Relaxed surfaces of Ti3Se3S (P63/m)

Miller indices refer to the conventional cell with roughly a = 9.8 Å, c = 3.5 Å. A slab's termination, or an adsorbate's site, needn't be the most stable one. Unless it was free, the lattice is the bulk crystal's, which may come from another functional.

A (10-10) slab (2 S, 6 Se and 6 Ti atoms), relaxed in r2SCAN with the first 5 atoms held:
14
Lattice="3.4908 0 0 0 9.7874 0 0 0 21.7801" pbc="T T F"
Ti 2.618 9.062 9.706
Se 2.618 6.832 11.102
S 0.873 0 11.353
Ti 2.618 1.789 11.549
Se 0.873 3.634 11.494
Ti 0.873 0.423 7.762
Se 0.873 7.894 8.083
Se 2.618 1.776 8.909
Ti 0.873 5.922 12.788
Ti 2.618 8.777 12.823
Ti 0.873 3.215 13.882
Se 2.618 1.342 14.082
S 2.618 4.862 14.268
Se 0.873 7.872 14.394

A (10-10) slab (2 S, 6 Se and 6 Ti atoms), relaxed in r2SCAN with the first 4 atoms held:
14
Lattice="3.4908 0 0 0 9.7874 0 0 0 21.7801" pbc="T T F"
Ti 0.873 0.423 6.512
Se 0.873 7.894 6.833
Se 2.618 1.776 7.659
Ti 2.618 9.062 8.456
Se 2.618 6.897 10.012
S 0.873 0.084 10.114
Se 0.873 3.75 10.186
Ti 2.618 1.852 10.302
Ti 0.873 6 11.638
Ti 2.618 8.889 11.635
Ti 0.873 3.296 12.597
Se 2.618 1.438 12.839
S 2.618 4.918 13.074
Se 0.873 7.981 13.213

A (10-10) slab (2 S, 6 Se and 6 Ti atoms), relaxed in r2SCAN with the first 10 atoms held:
14
Lattice="3.4908 0 0 0 9.7874 0 0 0 21.7801" pbc="T T F"
Se 0.873 7.872 6.136
S 2.618 4.862 6.262
Se 2.618 1.342 6.448
Ti 0.873 3.215 6.648
Ti 0.873 5.922 7.742
Ti 2.618 8.777 7.707
Ti 2.618 1.789 8.981
Se 0.873 3.634 9.037
S 0.873 0 9.177
Se 2.618 6.832 9.428
Ti 2.618 9.044 10.882
Se 2.618 1.767 11.624
Se 0.873 7.888 12.493
Ti 0.873 0.427 12.795

A (10-10) slab with H added as an adsorbate (1 H, 4 S, 12 Se and 12 Ti atoms), relaxed in r2SCAN with the first 20 atoms held:
29
Lattice="6.9815 0 0 0 9.7874 0 0 0 21.7801" pbc="T T F"
Se 0.873 7.872 6.136
Se 4.363 7.872 6.136
S 2.618 4.862 6.262
S 6.109 4.862 6.262
Se 2.618 1.342 6.448
Se 6.109 1.342 6.448
Ti 0.873 3.215 6.648
Ti 4.363 3.215 6.648
Ti 0.873 5.922 7.742
Ti 4.363 5.922 7.742
Ti 2.618 8.777 7.707
Ti 6.109 8.777 7.707
Ti 2.618 1.789 8.981
Ti 6.109 1.789 8.981
Se 0.873 3.634 9.037
Se 4.363 3.634 9.037
S 0.873 0 9.177
S 4.363 0 9.177
Se 2.618 6.832 9.428
Se 6.109 6.832 9.428
Ti 6.111 9.006 10.858
Ti 2.617 9.118 10.935
Se 2.613 1.862 11.539
Se 6.104 1.584 11.861
Se 0.853 7.958 12.462
Se 4.384 7.964 12.463
Ti 1.166 0.489 12.95
Ti 4.059 0.493 12.955
H 2.61 0.641 14.187

A (10-10) slab with H added as an adsorbate (1 H, 4 S, 12 Se and 12 Ti atoms), relaxed in r2SCAN with the first 20 atoms held:
29
Lattice="6.9815 0 0 0 9.7874 0 0 0 21.7801" pbc="T T F"
Se 0.873 7.872 6.136
Se 4.363 7.872 6.136
S 2.618 4.862 6.262
S 6.109 4.862 6.262
Se 2.618 1.342 6.448
Se 6.109 1.342 6.448
Ti 0.873 3.215 6.648
Ti 4.363 3.215 6.648
Ti 0.873 5.922 7.742
Ti 4.363 5.922 7.742
Ti 2.618 8.777 7.707
Ti 6.109 8.777 7.707
Ti 2.618 1.789 8.981
Ti 6.109 1.789 8.981
Se 0.873 3.634 9.037
Se 4.363 3.634 9.037
S 0.873 0 9.177
S 4.363 0 9.177
Se 2.618 6.832 9.428
Se 6.109 6.832 9.428
Ti 2.792 9.049 10.888
Ti 5.935 9.049 10.888
Se 2.651 1.758 11.661
Se 6.076 1.758 11.661
Se 0.873 8.137 12.417
Se 4.363 7.827 12.506
Ti 4.363 0.384 12.879
Ti 0.873 0.651 12.945
H 0.873 0.956 14.662

A (10-10) slab with N added as an adsorbate (1 N, 4 S, 12 Se and 12 Ti atoms), relaxed in r2SCAN with the first 20 atoms held:
29
Lattice="6.9815 0 0 0 9.7874 0 0 0 21.7801" pbc="T T F"
Se 0.873 7.872 6.136
Se 4.363 7.872 6.136
S 2.618 4.862 6.262
S 6.109 4.862 6.262
Se 2.618 1.342 6.448
Se 6.109 1.342 6.448
Ti 0.873 3.215 6.648
Ti 4.363 3.215 6.648
Ti 0.873 5.922 7.742
Ti 4.363 5.922 7.742
Ti 2.618 8.777 7.707
Ti 6.109 8.777 7.707
Ti 2.618 1.789 8.981
Ti 6.109 1.789 8.981
Se 0.873 3.634 9.037
Se 4.363 3.634 9.037
S 0.873 0 9.177
S 4.363 0 9.177
Se 2.618 6.832 9.428
Se 6.109 6.832 9.428
Ti 6.109 9.041 10.846
Ti 2.618 9.077 10.83
Se 2.618 1.817 11.507
Se 6.109 1.635 11.917
Se 0.864 8.077 12.437
Se 4.372 8.078 12.436
Ti 1.208 0.606 13.128
Ti 4.029 0.607 13.129
N 2.618 0.647 14.238

A (10-10) slab (4 S, 12 Se and 12 Ti atoms), relaxed in r2SCAN with the first 20 atoms held:
28
Lattice="6.9815 0 0 0 9.7874 0 0 0 21.7801" pbc="T T F"
Se 0.873 7.872 6.136
Se 4.363 7.872 6.136
S 2.618 4.862 6.262
S 6.109 4.862 6.262
Se 2.618 1.342 6.448
Se 6.109 1.342 6.448
Ti 0.873 3.215 6.648
Ti 4.363 3.215 6.648
Ti 0.873 5.922 7.742
Ti 4.363 5.922 7.742
Ti 2.618 8.777 7.707
Ti 6.109 8.777 7.707
Ti 2.618 1.789 8.981
Ti 6.109 1.789 8.981
Se 0.873 3.634 9.037
Se 4.363 3.634 9.037
S 0.873 0 9.177
S 4.363 0 9.177
Se 2.618 6.832 9.428
Se 6.109 6.832 9.428
Ti 6.109 9.01 10.874
Ti 2.618 9.084 10.923
Se 2.618 1.848 11.552
Se 6.109 1.677 11.723
Se 0.851 7.912 12.487
Se 4.386 7.912 12.486
Ti 1.069 0.452 12.836
Ti 4.167 0.453 12.836
